Relaxed structures: amorphous SiO2/HfO2 with an oxide layer of 75% Al and 25% Bi

Each slab has the added oxide between SiO2 below and HfO2 above. Learned potentials melted, quenched and relaxed it. DFT then relaxed only its middle, for up to 12 steps.

A slab (Al6Bi2Hf24O108Si24), relaxed in r2SCAN:
164
Lattice="10.5 0 0 0 10.5 0 0 0 29" pbc="T T F"
O 8.34 2.939 5.26
O 9.342 5.638 5.499
O 2.795 9.296 5.69
O 4.373 0.968 5.848
O 0.24 7.899 5.823
O 0.444 3.66 5.858
Si 9.357 4.074 5.946
O 2.63 5.498 5.964
O 7.881 7.636 6.22
O 5.598 9.187 6.27
O 5.832 3.13 6.388
Si 9.432 7.019 6.367
Si 4.148 9.952 6.395
O 2.979 3.093 6.465
Si 1.805 4.212 6.59
O 5.072 6.774 6.557
Si 1.552 8.604 6.563
Si 4.413 2.364 6.696
Si 7.42 2.819 6.668
Si 6.339 7.835 6.834
Si 3.541 6.37 7.012
O 8.438 3.956 7.344
O 2.469 7.542 7.427
O 0.802 9.751 7.426
O 7.462 1.465 7.601
O 9.897 6.681 7.907
O 1.189 4.68 8.046
O 3.784 10.035 7.988
O 4.423 2.023 8.284
O 3.766 5.393 8.287
O 6.7 7.83 8.412
Si 0.62 0.262 8.665
O 9.77 1.144 8.652
O 1.883 1.278 8.666
Si 3.447 0.871 8.849
Si 0.252 5.694 8.907
Si 8.202 1.289 9.056
Si 4.241 5.644 9.844
O 7.336 0.196 9.944
O 8.227 2.624 9.937
O 9.768 4.907 9.921
O 5.816 5.955 9.936
Si 6.722 7.284 9.92
O 1.126 6.515 9.998
O 0.721 10.076 10.123
O 3.831 0.426 10.29
O 3.512 6.98 10.438
O 8.155 6.843 10.479
O 4.018 4.335 10.778
O 6.18 8.484 10.853
Si 8.96 5.603 11.153
Si 2.068 7.019 11.201
O 6.111 2.725 11.325
Si 6.677 9.953 11.287
Si 7.709 2.915 11.429
Si 1.11 9.916 11.672
O 8.016 4.448 11.803
O 1.356 8.34 11.796
Si 3.904 0.644 11.861
Si 4.76 3.403 11.902
O 5.405 0.07 12.145
O 3.745 2.189 12.246
O 2.473 0.024 12.345
O 7.919 9.849 12.316
O 9.826 6.187 12.374
O 8.452 1.904 12.478
O 10.433 0.018 12.615
O 2.46 6.327 12.635
Si 8.886 0.43 13.037
O 5.136 4.06 13.288
Si 2.999 7.006 14.024
O 4.529 6.382 14.265
O 3.134 8.598 14.258
Bi 9.603 6.212 14.508
O 8.81 0.309 14.637
Al 4.794 4.63 14.826
O 7.365 6.111 14.832
O 6.576 8.791 14.769
Al 5.965 7.232 15.043
O 1.912 6.506 15.119
Bi 1.543 9.738 15.137
O 2.478 1.029 15.421
O 9.09 4.207 15.619
O 3.464 4.206 15.887
O 9.332 8.034 15.988
Hf 7.679 9.762 15.972
O 5.942 4.189 16.141
Al 7.534 4.878 16.099
O 1.114 3.87 16.168
Al 2.129 2.419 16.373
Al 2.048 5.364 16.393
O 6.299 0.631 16.575
O 5.297 6.844 16.592
O 1.397 9.091 17.338
Hf 10.056 3.933 17.469
O 0.531 5.978 17.48
O 0.815 1.976 17.639
O 8.276 5.346 17.65
O 3.399 2.346 17.702
O 6.821 8.766 17.659
Hf 4.598 4.244 17.828
O 3.082 5.761 17.82
Hf 10.28 7.92 17.764
O 9.233 9.866 17.851
Hf 5.021 0.818 18.015
O 8.906 2.266 17.969
O 4.057 9.466 18.023
Hf 5.114 7.679 18.331
Al 10.079 0.853 18.475
O 5.83 2.773 18.555
O 5.709 5.575 18.83
O 0.891 4.056 19.253
Hf 2.385 9.351 19.283
O 6.414 0.455 19.409
Hf 2.152 2.295 19.418
Hf 7.551 2.296 19.441
Hf 7.559 5.971 19.429
Hf 7.705 9.36 19.36
O 1.033 0.448 19.511
Hf 1.947 5.837 19.453
O 8.966 7.579 19.499
O 1.093 7.697 19.465
O 3.561 0.728 19.838
O 3.463 4.059 19.796
O 3.586 7.584 19.831
O 8.895 0.681 19.922
O 8.458 4.124 19.91
O 6.457 7.749 19.859
O 2.409 2.369 21.517
O 7.66 2.368 21.507
O 2.41 5.868 21.518
O 7.661 5.868 21.507
O 2.409 9.37 21.517
O 7.659 9.37 21.507
O 4.934 2.364 21.712
O 10.187 2.365 21.707
O 4.935 5.863 21.71
O 10.188 5.866 21.705
O 4.934 9.364 21.712
O 10.186 9.364 21.708
Hf 3.821 0.615 22.004
Hf 9.074 0.615 21.992
Hf 3.821 4.114 22.003
Hf 9.073 4.115 21.991
Hf 3.823 7.614 22.002
Hf 9.074 7.614 21.991
Hf 1.156 2.364 23.1
Hf 6.411 2.363 23.094
Hf 1.156 5.864 23.099
Hf 6.41 5.863 23.093
Hf 1.157 9.363 23.1
Hf 6.41 9.363 23.094
O 0.01 0.614 23.52
O 2.451 0.618 23.476
O 5.264 0.613 23.525
O 7.704 0.617 23.464
O 0.009 4.115 23.521
O 2.451 4.114 23.475
O 5.263 4.114 23.525
O 7.703 4.116 23.462
O 0.009 7.613 23.522
O 2.451 7.616 23.474
O 5.263 7.613 23.525
O 7.703 7.616 23.461

A slab (Al6Bi2Hf24O108Si24), relaxed in r2SCAN:
164
Lattice="10.5 0 0 0 10.5 0 0 0 29" pbc="T T F"
O 6.88 1.986 5.442
O 9.453 3.037 5.432
O 0.9 5.006 5.536
O 8.8 5.603 5.657
O 7.811 8.13 5.678
O 8.746 0.333 5.815
O 3.539 5.602 5.834
O 6.226 5.941 5.936
Si 8.409 1.913 6.018
O 1.839 7.519 6.046
O 4.389 0.881 6.095
O 4.967 3.49 6.141
Si 9.922 4.499 6.052
Si 2.026 5.938 6.299
Si 7.684 6.596 6.279
O 2.057 10.131 6.347
Si 5.539 1.998 6.365
O 10.185 8.838 6.365
Si 8.664 9.329 6.426
Si 4.941 5.082 6.452
Si 1.22 8.806 6.789
Si 3.386 0.126 7.136
O 8.416 2.32 7.589
O 10.035 4.465 7.681
O 3.985 9.291 7.822
O 5.978 1.661 7.911
O 1.813 5.718 7.9
O 7.998 6.759 7.893
O 8.048 9.364 7.946
O 4.933 5.23 8.056
O 3.024 1.074 8.38
O 1.264 8.725 8.411
O 1.68 3.224 8.478
Si 0.859 4.606 8.595
O 5.887 7.891 8.605
Si 7.259 2.281 8.705
Si 7.469 8.053 8.745
O 6.911 3.805 9.104
Si 4.512 8.521 9.123
Si 2.019 1.908 9.3
Si 5.64 4.72 9.483
O 0.682 1.11 9.697
O 3.239 7.687 9.782
Si 1.7 8.307 9.851
O 7.709 1.421 9.962
O 0.558 4.785 10.17
O 0.557 7.282 10.308
O 7.814 7.939 10.316
O 4.958 9.562 10.271
O 4.651 3.874 10.468
O 6.21 5.896 10.468
O 2.717 2.235 10.694
O 1.653 9.524 10.901
Si 10.419 5.997 11.031
O 9.515 10.228 11.043
Si 0.559 0.241 11.076
O 8.847 5.757 11.118
Si 7.462 6.623 11.241
Si 8.243 0.725 11.33
Si 4.083 2.651 11.409
O 5.069 1.367 11.467
Si 5.451 10.302 11.609
O 7.04 10.26 11.834
O 0.858 1.012 12.444
O 8.699 1.815 12.412
O 0.557 6.158 12.524
Bi 2.739 6.561 12.547
O 7.171 6.861 12.792
O 4.801 9.478 12.843
O 3.766 3.04 12.926
Al 10.041 1.444 13.478
O 2.532 8.36 13.543
O 2.237 5.087 13.94
Si 3.649 9.476 13.993
O 3.319 0.504 14.301
Al 3.75 2.155 14.433
O 9.507 0.078 14.483
Al 7.633 6.769 14.49
Bi 0.115 5.326 14.699
O 9.316 7.368 14.756
O 10.191 2.503 14.926
O 4.603 6.299 15.13
O 4.956 3.346 15.192
O 7.472 5.196 15.258
Al 9.754 9.023 15.282
O 6.709 7.994 15.446
O 4.227 8.901 15.417
Hf 3.436 4.728 15.546
O 7.469 2.3 15.797
O 2.607 2.676 15.77
Al 6.579 3.779 15.813
Si 5.155 7.653 15.792
O 0.893 8.977 15.856
Hf 9.06 1.365 16.138
O 1.598 5.712 16.191
O 8.652 9.759 16.622
O 5.314 7.598 17.429
O 0.406 0.597 17.485
Hf 1.952 1.997 17.529
O 3.539 4.737 17.51
O 6.185 4.248 17.554
Hf 7.076 9.039 17.622
Hf 1.496 9.137 17.647
O 5.967 0.176 17.65
O 0.882 3.76 17.877
O 0.253 7.308 17.866
O 2.955 0.086 17.975
O 7.779 7.125 17.987
Hf 1.802 5.785 18.214
O 2.777 7.665 18.25
O 8.917 2.042 18.309
Al 7.094 5.542 18.274
O 3.425 2.37 18.814
Hf 4.701 0.561 19.063
Hf 4.639 3.958 19.107
O 8.59 5.142 19.066
Hf 9.739 0.344 19.238
Hf 9.906 3.626 19.199
Hf 9.414 7.214 19.224
O 8.428 9.235 19.223
Hf 4.44 7.279 19.269
O 5.89 5.748 19.611
O 0.563 9.29 19.576
O 5.746 2.208 19.714
O 0.443 5.586 19.738
O 3.308 5.583 19.702
O 5.447 9.088 19.659
O 0.547 1.973 19.769
O 4.589 0.376 21.336
O 9.838 0.374 21.332
O 4.588 3.874 21.336
O 9.837 3.869 21.328
O 4.588 7.374 21.335
O 9.836 7.372 21.328
O 1.868 0.372 21.527
O 7.118 0.378 21.53
O 1.868 3.875 21.523
O 7.117 3.876 21.529
O 1.867 7.373 21.528
O 7.117 7.377 21.535
Hf 0.753 2.123 21.809
Hf 6.002 2.127 21.819
Hf 0.755 5.622 21.81
Hf 6.005 5.626 21.82
Hf 0.755 9.123 21.811
Hf 6.006 9.127 21.818
Hf 3.341 0.373 22.919
Hf 8.592 0.376 22.919
Hf 3.339 3.873 22.919
Hf 8.593 3.873 22.917
Hf 3.341 7.372 22.92
Hf 8.595 7.374 22.919
O 2.196 2.126 23.335
O 4.638 2.123 23.296
O 7.447 2.127 23.343
O 9.89 2.124 23.288
O 2.196 5.623 23.34
O 4.639 5.625 23.294
O 7.449 5.624 23.346
O 9.891 5.622 23.285
O 2.196 9.124 23.341
O 4.639 9.123 23.291
O 7.449 9.13 23.345
O 9.891 9.119 23.287

A slab (Al6Bi2Hf24O108Si24), relaxed in r2SCAN:
164
Lattice="10.5 0 0 0 10.5 0 0 0 29" pbc="T T F"
O 8.882 0.385 5.039
O 0.942 1.291 5.132
O 3.593 0.827 5.266
O 0.524 9.231 5.261
O 6.196 0.616 5.351
O 0.556 6.672 5.493
Si 10.387 0.167 5.619
O 7.774 2.646 5.832
O 2.601 3.229 5.774
Si 7.65 1.052 5.885
Si 2.325 1.642 5.875
O 9.667 4.363 5.99
O 2.803 8.039 5.998
Si 1.197 8.036 6.114
Si 4.857 0.524 6.249
O 5.389 7.23 6.181
O 7.023 5.058 6.255
Si 8.195 3.984 6.611
O 4.294 5.002 6.586
Si 0.125 5.529 6.559
Si 5.708 5.776 6.842
Si 4.173 8.086 6.858
Si 2.924 4.26 6.989
O 4.696 9.592 6.951
O 10.269 0.291 7.229
O 1.544 5.079 7.22
O 7.701 0.554 7.436
O 2.305 1.253 7.478
O 4.858 1.587 7.507
O 9.619 6.216 7.653
O 0.794 8.129 7.711
O 8.791 8.791 8.133
Si 8.999 10.402 8.139
O 8.339 3.732 8.207
Si 3.509 1.893 8.385
O 3.242 3.494 8.394
O 5.988 5.991 8.43
O 3.883 7.493 8.352
Si 9.894 7.629 8.39
Si 4.974 6.825 9.361
O 9.04 0.352 9.718
Si 8.366 3.583 9.794
O 3.531 1.294 9.863
O 9.966 7.493 9.991
O 5.841 7.936 10.116
O 7.402 2.311 10.172
O 4.248 5.797 10.322
O 9.826 3.298 10.441
O 7.726 4.884 10.513
Si 7.854 0.828 10.745
O 6.531 10.38 10.652
O 1.504 4.721 10.801
Si 6.419 8.874 11.266
Si 3.072 1.756 11.356
O 1.482 2.099 11.359
Si 0.637 3.492 11.374
Si 9.438 7.757 11.496
O 7.983 8.495 11.591
O 3.873 3.171 11.694
Bi 3.164 5.264 11.915
Si 7.977 5.317 12.069
O 9.234 6.302 12.183
O 8.083 1.072 12.319
O 0.092 8.512 12.319
O 3.602 0.671 12.394
Bi 6.08 2.814 12.452
O 5.386 8.805 12.523
O 6.611 5.929 12.631
O 8.283 3.95 12.876
O 2.681 8.283 12.909
O 0.354 3.849 12.977
Si 1.141 8.181 13.535
Si 4.187 8.364 13.559
O 5.997 1.146 13.855
O 5.008 4.161 13.887
Al 4.29 0.621 14.008
O 0.997 6.633 13.974
Al 7.859 1.087 14.162
Al 9.37 3.246 14.158
Al 5.825 5.78 14.168
O 4.537 6.93 14.18
O 9.678 1.491 14.258
Al 1.012 4.959 14.282
O 0.826 9.238 14.714
O 4.124 9.505 14.73
O 3.54 1.977 14.752
O 2.609 4.475 14.822
O 7.709 2.823 14.993
Si 3.886 3.496 14.959
O 10.372 4.182 15.389
O 8.132 10.388 15.431
O 6.752 5.6 15.604
Hf 10.339 0.182 15.715
O 0.821 1.682 16.344
O 4.736 3.725 16.329
Al 0.697 3.334 16.72
Hf 6.933 3.662 16.728
O 5.01 7.083 17.128
Hf 3.797 8.791 17.22
O 5.384 9.972 17.244
O 2.232 9.99 17.329
Hf 7.282 10.326 17.28
O 8.31 4.977 17.396
O 7.894 8.374 17.411
O 2.193 3.914 17.488
Hf 6.929 6.569 17.48
O 7.586 1.879 17.55
Hf 3.926 5.293 17.553
O 2.537 6.902 17.566
O 9.627 10.371 17.709
O 5.861 4.905 18.149
O 10.264 3.374 18.249
O 10.228 6.867 18.527
Hf 9.265 8.593 19.035
Hf 9.14 1.672 19.075
Hf 9.349 5.088 19.175
O 3.518 8.784 19.241
Hf 2.039 10.469 19.241
O 3.249 1.7 19.367
Hf 1.826 3.288 19.411
O 3.38 5.115 19.416
O 7.802 6.799 19.425
Hf 1.667 6.933 19.36
O 7.839 10.366 19.4
O 0.667 1.487 19.58
O 8.098 3.381 19.638
O 0.763 8.849 19.61
O 0.828 5.076 19.874
O 5.322 3.383 20.684
O 5.304 6.9 20.672
O 5.333 10.405 20.664
O 8.794 1.51 21.105
O 8.775 5.228 21.146
O 8.788 8.606 21.062
Hf 4.346 1.638 21.18
O 2.832 3.403 21.238
Hf 4.401 5.135 21.231
O 2.782 6.984 21.179
Hf 4.367 8.659 21.206
O 2.854 10.358 21.22
Hf 7.265 3.391 21.488
Hf 7.264 6.895 21.488
Hf 7.265 10.392 21.491
O 6.375 1.642 22.113
O 0.35 3.382 22.145
O 6.376 5.142 22.106
O 0.349 6.888 22.147
O 6.374 8.642 22.115
O 0.349 10.386 22.156
Hf 9.788 5.14 22.848
Hf 9.787 1.64 22.861
Hf 9.787 8.64 22.857
O 3.427 1.638 23.034
O 3.429 5.142 23.033
O 3.431 8.64 23.044
Hf 2.1 3.387 23.081
Hf 2.101 6.889 23.083
Hf 2.102 10.386 23.087
O 8.572 3.39 23.207
O 8.57 6.884 23.203
O 8.57 10.386 23.214
O 1.061 1.64 23.93
O 1.062 5.135 23.921
O 1.06 8.635 23.928

A slab (Al6Bi2Hf24O108Si24), relaxed in r2SCAN:
164
Lattice="10.5 0 0 0 10.5 0 0 0 29" pbc="T T F"
O 8.595 2.858 5.327
O 0.786 3.398 5.503
O 10.207 0.818 5.591
O 5.875 2.416 5.648
O 2.65 5.409 5.665
O 3.262 2.797 5.801
Si 10.053 2.413 5.929
O 3.583 8.041 5.875
O 1.741 9.798 5.867
O 4.184 0.282 6.087
Si 7.246 3.088 6.228
Si 2.167 3.931 6.206
Si 4.482 1.883 6.332
O 9.866 8.601 6.285
O 5.073 6.066 6.439
Si 0.245 10.005 6.401
O 7.181 4.684 6.51
Si 3.532 6.531 6.479
O 7.477 7.368 6.476
Si 3.209 9.513 6.462
Si 6.567 6.095 7.013
Si 8.673 8.107 7.309
O 10.048 2.59 7.539
O 7.49 2.323 7.637
O 2.063 4.099 7.84
O 4.572 2.184 7.921
O 2.935 6.519 7.999
O 0.291 10.341 7.991
O 3.147 9.309 8.065
O 8.343 9.506 8.104
Si 8.811 2.454 8.559
O 6.499 6.269 8.634
O 8.938 7.068 8.578
Si 2.335 5.307 8.911
Si 9.527 10.202 9.001
O 9.011 1.145 9.468
Si 4.704 1.673 9.468
O 4.612 0.067 9.626
O 8.554 3.619 9.616
Si 7.699 6.797 9.616
Si 3.486 9.406 9.618
O 1.141 5.943 9.733
O 3.549 4.91 9.953
O 3.432 2.268 10.327
O 9.956 9.39 10.288
O 6.023 2.017 10.412
O 4.181 8.109 10.371
O 7.253 8.1 10.437
O 2.121 9.771 10.383
O 8.114 5.772 10.785
Si 8.88 4.37 10.987
O 10.482 4.457 11.137
Si 0.802 9.232 11.185
Si 0.692 6.027 11.38
O 0.853 7.657 11.431
Si 3.468 5.05 11.524
O 7.002 10.346 11.63
Si 6.18 1.202 11.867
Si 3.495 2.168 11.946
Si 4.42 7.819 11.95
Si 7.232 8.773 11.918
O 2.052 5.408 12.134
O 4.516 6.136 12.221
O 4.589 1.049 12.347
O 4.067 3.756 12.392
O 8.529 3.788 12.47
O 0.643 10.102 12.508
O 5.799 8.303 12.596
O 2.112 2.051 12.675
O 3.134 8.409 12.678
O 10.178 6.097 12.808
O 8.422 8.374 12.905
O 6.808 1.91 13.134
Al 1.36 0.752 13.585
Bi 10.466 4.091 13.695
Al 7.462 3.318 13.836
Al 4.722 4.903 13.813
O 6.301 4.526 14.17
Si 2.535 8.735 14.157
Hf 9.732 7.585 14.252
O 1.07 8.14 14.395
O 2.585 10.321 14.468
O 0.303 1.61 14.593
O 3.476 5.307 14.903
O 8.725 3.113 15.046
O 3.649 8.067 15.116
O 10.11 5.747 15.333
O 8.882 8.497 15.811
Al 9.865 2.057 15.941
Bi 4.887 10.02 16.055
Hf 3.566 6.554 16.445
O 6.862 0.016 16.907
Al 8.456 9.745 16.892
O 9.56 0.663 17.033
O 0.293 3.151 16.985
O 5.185 5.565 17.064
O 1.614 6.985 17.062
Hf 0.207 5.364 17.159
O 4.687 8.316 17.273
O 4.551 0.666 17.829
O 8.904 4.769 17.831
O 2.086 4.43 17.948
Hf 6.68 5.38 18.257
Al 1.431 2.737 18.353
O 10.093 7.05 18.432
O 1.55 0.904 18.456
O 6.891 7.451 18.544
O 3.324 6.631 18.747
O 8.506 9.577 18.723
O 6.874 3.521 18.765
Hf 6.591 0.715 18.898
Hf 1.562 7.688 19.009
Hf 10.07 0.526 19.096
Hf 4.913 7.844 19.193
O 8.323 1.618 19.391
O 3.077 9.142 19.409
Hf 3.458 0.731 19.47
Hf 8.702 3.702 19.522
O 2.853 2.743 19.551
Hf 8.626 7.6 19.566
O 0.116 2.593 19.704
Hf 3.1 4.783 19.691
O 5.299 5.761 19.844
O 5.367 1.863 19.903
O 0.34 9.245 19.868
O 5.796 9.565 19.877
O 8.118 5.698 19.997
O 1.33 5.855 20.004
O 4.31 0.591 21.5
O 9.561 0.596 21.494
O 4.307 4.094 21.497
O 9.555 4.096 21.495
O 4.309 7.594 21.5
O 9.558 7.588 21.497
O 1.586 0.589 21.696
O 6.838 0.591 21.686
O 1.584 4.091 21.7
O 6.834 4.09 21.688
O 1.586 7.584 21.698
O 6.836 7.591 21.688
Hf 0.471 2.34 21.981
Hf 5.72 2.34 21.978
Hf 0.47 5.837 21.987
Hf 5.72 5.84 21.977
Hf 0.473 9.338 21.98
Hf 5.719 9.341 21.982
Hf 3.057 0.588 23.085
Hf 8.307 0.591 23.077
Hf 3.058 4.088 23.086
Hf 8.304 4.09 23.078
Hf 3.057 7.587 23.087
Hf 8.305 7.589 23.079
O 9.598 2.342 23.45
O 9.599 9.343 23.447
O 1.909 2.339 23.512
O 4.35 2.339 23.451
O 7.157 2.34 23.504
O 1.911 5.838 23.518
O 4.353 5.84 23.454
O 7.158 5.841 23.503
O 9.599 5.839 23.459
O 1.909 9.336 23.51
O 4.351 9.342 23.457
O 7.158 9.341 23.505

A slab (Al6Bi2Hf24O108Si24), relaxed in r2SCAN:
164
Lattice="10.5 0 0 0 10.5 0 0 0 29" pbc="T T F"
O 2.804 2.815 5.38
O 8.186 3.61 5.361
O 5.684 2.677 5.527
O 4.209 0.537 5.59
O 9.304 6.249 5.617
O 7.726 0.898 5.745
O 0.268 4.088 5.701
O 0.856 7.983 5.802
Si 4.201 2.12 5.953
Si 7.235 2.443 6.035
Si 9.264 4.665 6.034
O 8.827 8.846 6.044
O 6.186 9.282 6.023
O 3.549 8.567 6.11
Si 1.425 3.113 6.271
Si 9.853 7.605 6.354
Si 4.667 9.713 6.411
Si 7.643 9.903 6.436
O 0.707 1.694 6.665
Si 2.077 8.446 6.786
O 1.689 9.894 7.39
O 4.124 2.274 7.558
O 8.797 4.752 7.589
O 7.365 2.613 7.658
O 1.978 3.761 7.657
Si 0.971 0.713 7.948
O 2.145 7.383 8.019
O 10.065 7.369 7.98
O 4.688 10.034 8
O 7.71 10.076 8.047
Si 2.926 2.761 8.525
Si 7.881 3.848 8.575
O 10.11 0.345 8.711
O 5.682 7.604 8.907
O 1.993 1.491 8.955
O 6.76 5.009 9.014
Si 0.854 7.152 8.983
Si 4.9 9.008 9.239
Si 8.684 10.318 9.327
O 3.59 3.487 9.759
Si 6.151 6.296 9.808
O 3.426 8.677 9.759
O 1.133 5.846 9.885
O 8.581 3.39 9.96
O 0.852 8.416 10.025
O 8.684 8.969 10.248
O 8.115 0.937 10.325
O 4.797 5.747 10.526
O 5.572 9.824 10.453
Si 2.236 8.747 10.79
O 7.175 6.924 10.92
Si 4.067 4.381 10.998
Si 8.641 2.235 11.145
Si 1.656 5.923 11.428
Si 7.979 8.221 11.509
O 2.225 10.004 11.738
O 10.1 2.038 11.772
O 2.701 4.783 11.79
O 2.413 7.376 11.757
O 5.028 3.521 11.916
Si 5.5 9.621 12.066
O 7.617 2.483 12.402
O 0.381 5.94 12.362
O 7.03 9.227 12.391
O 9.037 7.74 12.625
O 4.464 8.568 12.63
O 4.873 0.574 12.685
Al 3.046 0.437 12.946
O 2.17 1.833 13.283
Al 0.486 2.166 13.267
Bi 5.829 2.457 13.428
Si 10.293 7.075 13.362
Al 2.966 8.106 13.478
O 0.891 8.264 13.67
O 10.448 3.631 14.011
O 2.85 9.801 14.36
O 10.257 1.029 14.644
O 9.972 6.195 14.662
O 3.139 6.971 14.688
O 7.149 0.415 15.018
Si 0.133 4.773 15.121
Hf 0.627 9.738 15.121
Bi 8.621 2.272 15.51
O 1.583 4.906 15.786
Al 3.126 5.775 15.876
O 5.109 8.916 15.942
Si 6.07 10.29 15.992
O 4.746 0.847 16.057
O 4.472 4.704 16.093
O 9.979 8.602 16.089
Al 3.498 9.982 16.083
O 9.597 4.241 16.29
O 1.811 10.018 16.671
O 8.687 2.047 17.614
O 3.487 6.66 17.56
O 6.562 10.2 17.557
O 6.183 2.898 17.731
O 6.08 6.381 17.83
O 0.884 6.432 17.865
O 8.88 6.43 17.924
O 3.906 9.924 17.948
O 3.612 2.838 17.991
Hf 4.989 4.574 17.972
Hf 5.031 8.072 18.013
Hf 10.125 8.06 18.018
O 0.555 2.812 18.122
Hf 4.977 1.313 18.224
Hf 10.306 4.759 18.159
O 9.509 10.086 18.193
Al 10.14 1.272 18.51
Hf 7.581 2.877 19.321
Hf 2.376 6.448 19.306
Hf 7.501 6.431 19.344
O 1.237 8.346 19.324
Hf 7.792 9.999 19.337
O 1.195 0.918 19.395
Hf 2.194 2.833 19.367
O 6.507 8.324 19.373
Hf 2.454 9.894 19.401
O 6.538 4.616 19.541
O 6.46 1.152 19.632
O 1.315 4.687 19.589
O 9.038 4.502 19.712
O 3.811 4.874 19.692
O 3.804 8.095 19.763
O 8.952 8.175 19.803
O 3.718 1.151 19.858
O 9.012 1.31 19.913
O 2.599 2.922 21.462
O 7.85 2.93 21.465
O 2.604 6.428 21.461
O 7.852 6.427 21.467
O 2.602 9.934 21.466
O 7.853 9.927 21.466
O 5.128 2.926 21.659
O 10.377 2.928 21.662
O 5.13 6.428 21.663
O 10.38 6.426 21.656
O 5.132 9.928 21.657
O 10.379 9.927 21.664
Hf 4.013 1.176 21.95
Hf 9.265 1.177 21.95
Hf 4.017 4.677 21.945
Hf 4.018 8.179 21.947
Hf 9.264 4.677 21.95
Hf 9.266 8.176 21.95
Hf 1.351 2.926 23.049
Hf 6.598 2.926 23.05
Hf 1.352 6.425 23.045
Hf 6.601 9.927 23.049
Hf 6.602 6.426 23.053
Hf 1.352 9.927 23.051
O 2.644 1.179 23.425
O 7.893 1.179 23.421
O 2.646 4.676 23.416
O 7.895 4.679 23.425
O 2.646 8.179 23.417
O 7.896 8.177 23.423
O 0.203 1.178 23.477
O 5.452 1.176 23.476
O 0.205 4.68 23.475
O 5.454 4.677 23.474
O 0.205 8.174 23.476
O 5.455 8.181 23.478

A slab (Al6Bi2Hf24O108Si24), relaxed in r2SCAN:
164
Lattice="10.5 0 0 0 10.5 0 0 0 28" pbc="T T F"
O 7.322 1.73 5.015
O 6.641 9.567 5.095
O 9.236 10.458 5.123
O 0.609 8.67 5.24
O 7.77 4.581 5.332
O 7.495 7.1 5.281
O 1.306 0.767 5.483
O 10.034 6.24 5.546
Si 7.697 0.242 5.567
O 2.22 6.694 5.74
O 4.83 7.526 5.682
Si 6.352 8.117 5.827
Si 0.179 10.134 5.778
Si 7.357 3.101 5.921
Si 8.454 5.959 5.923
O 3.028 2.708 5.954
O 4.219 4.967 6.043
Si 0.727 7.261 6.04
Si 3.73 6.478 6.307
O 5.844 3.1 6.539
Si 1.938 1.7 6.655
Si 4.263 3.494 6.71
O 8.655 2.882 6.85
O 7.672 0.173 7.201
O 6.643 8.289 7.409
O 0.143 10.117 7.408
O 0.671 2.4 7.456
O 8.443 6.073 7.556
O 0.541 7.594 7.641
O 2.887 0.908 7.742
O 3.634 6.554 7.904
Si 9.725 2.888 8.037
Si 7.491 9.409 8.21
O 3.903 3.24 8.302
Si 0.024 8.908 8.489
O 10.012 4.357 8.672
O 8.923 8.792 8.72
Si 3.551 1.772 8.931
Si 8.649 5.231 8.914
O 4.887 0.994 9.271
O 9.132 1.991 9.269
O 7.556 4.072 9.362
Si 3.765 6.594 9.521
O 6.771 9.796 9.583
O 0.888 9.392 9.753
O 8.681 6.308 10.097
O 3.001 7.901 10.095
O 2.577 1.859 10.214
Si 8.038 2.732 10.223
O 3.053 5.291 10.188
O 5.261 6.622 10.243
Si 5.935 0.439 10.337
O 6.879 1.72 10.684
O 0.541 7.171 10.824
Si 1.627 8.387 10.793
Si 9.512 7.003 11.269
O 8.664 3.247 11.621
O 5.213 10.357 11.627
Si 2.472 2.141 11.792
Si 2.999 5.016 11.784
Si 5.56 6.418 11.848
O 8.874 8.359 11.876
O 0.905 2.456 12.147
O 3.383 3.463 12.107
O 6.671 5.284 12.223
O 1.908 8.975 12.243
O 1.616 5.389 12.414
O 4.183 5.862 12.537
O 9.448 5.942 12.544
O 5.957 7.767 12.65
O 2.971 1.027 12.8
Al 5.441 9.408 13.029
Hf 8.182 4.394 13.1
Al 2.571 9.999 13.453
Si 0.341 2.619 13.639
Al 0.55 5.801 13.669
O 6.917 10.042 13.749
O 9.564 1.674 13.919
Bi 8.301 8.007 13.856
O 10.233 4.138 14.028
O 0.024 7.403 14.242
O 4.113 9.473 14.232
O 7.036 2.867 14.305
Hf 7.947 0.897 14.648
Bi 5.048 3.489 14.712
O 1.511 2.511 14.75
O 7.856 5.628 14.801
O 1.684 9.919 14.993
O 1.855 5.492 15.077
O 9.083 9.738 15.236
Al 0.78 8.457 15.366
Al 1.361 3.935 15.691
O 5.388 5.426 15.793
O 2.277 7.795 16.071
Si 7.033 5.71 16.155
Hf 3.499 9.627 16.338
Hf 3.301 6.189 16.502
O 5.267 0.079 16.666
O 7.856 1.1 16.677
O 5.102 2.971 16.775
O 0.035 3.962 16.873
O 2.719 4.027 16.928
O 10.346 8.207 16.889
O 7.19 7.075 16.984
O 4.51 7.83 17.021
O 2.84 0.984 17.089
O 7.523 4.442 17.134
O 10.29 0.991 17.327
Hf 9.126 9.802 17.274
Hf 8.983 2.705 17.505
Al 3.503 2.52 17.644
O 2.283 6.151 18.249
O 2.237 9.344 18.22
Hf 6.169 0.609 18.308
O 7.431 9.463 18.291
Hf 5.95 7.843 18.413
Hf 6.058 3.953 18.509
Hf 0.96 7.74 18.53
Hf 1.365 0.662 18.559
Hf 1.106 4.353 18.603
O 7.38 2.445 18.752
O 2.144 2.559 18.879
O 5.292 5.876 18.859
O 4.775 2.397 19.006
O 10.357 6 19.038
O 10.269 9.517 19.039
O 10.075 2.832 19.096
O 5.002 9.56 19.064
O 0.897 0.749 20.665
O 6.146 0.75 20.655
O 0.896 4.247 20.662
O 6.144 4.252 20.655
O 6.146 7.749 20.653
O 0.898 7.753 20.661
O 3.619 0.753 20.848
O 3.615 4.25 20.847
O 8.868 7.753 20.85
O 8.871 0.75 20.855
O 8.87 4.252 20.855
O 3.62 7.751 20.855
Hf 4.735 2.502 21.134
Hf 9.987 2.501 21.147
Hf 4.732 6 21.137
Hf 9.983 6.004 21.14
Hf 4.735 9.502 21.135
Hf 9.987 9.501 21.146
Hf 2.153 0.75 22.246
Hf 7.399 0.749 22.241
Hf 2.149 4.249 22.245
Hf 7.396 4.25 22.241
Hf 7.396 7.75 22.24
Hf 2.149 7.75 22.245
O 0.854 2.502 22.623
O 6.103 2.503 22.608
O 0.851 6.005 22.613
O 6.099 6.001 22.612
O 0.857 9.5 22.62
O 6.103 9.502 22.609
O 3.298 2.501 22.664
O 8.544 2.5 22.668
O 3.293 5.997 22.665
O 8.541 6.003 22.664
O 3.299 9.504 22.664
O 8.545 9.498 22.668
